Relaxed structures from a DFT study of a free-standing (110) film of 3 cation layers cut from rock salt (Fm-3m) MgO; bare

They can include metastable forms, forms that only their symmetry keeps from distorting, and reference structures, such as a clean host or a free molecule. Many lattices were held, and may come from another functional. Learned potentials proposed many of the starting structures, and made any amorphous part.

A film (3 Mg and 3 O atoms), relaxed in r2SCAN+rVV10:
6
Lattice="2.9606 0 0 0 4.1869 0 0 0 16.9" pbc="T T F"
O 1.48 4.186 7.009
Mg 1.48 2.093 7.067
Mg 0 4.186 8.45
O 0 2.093 8.45
Mg 1.48 2.093 9.833
O 1.48 0 9.891
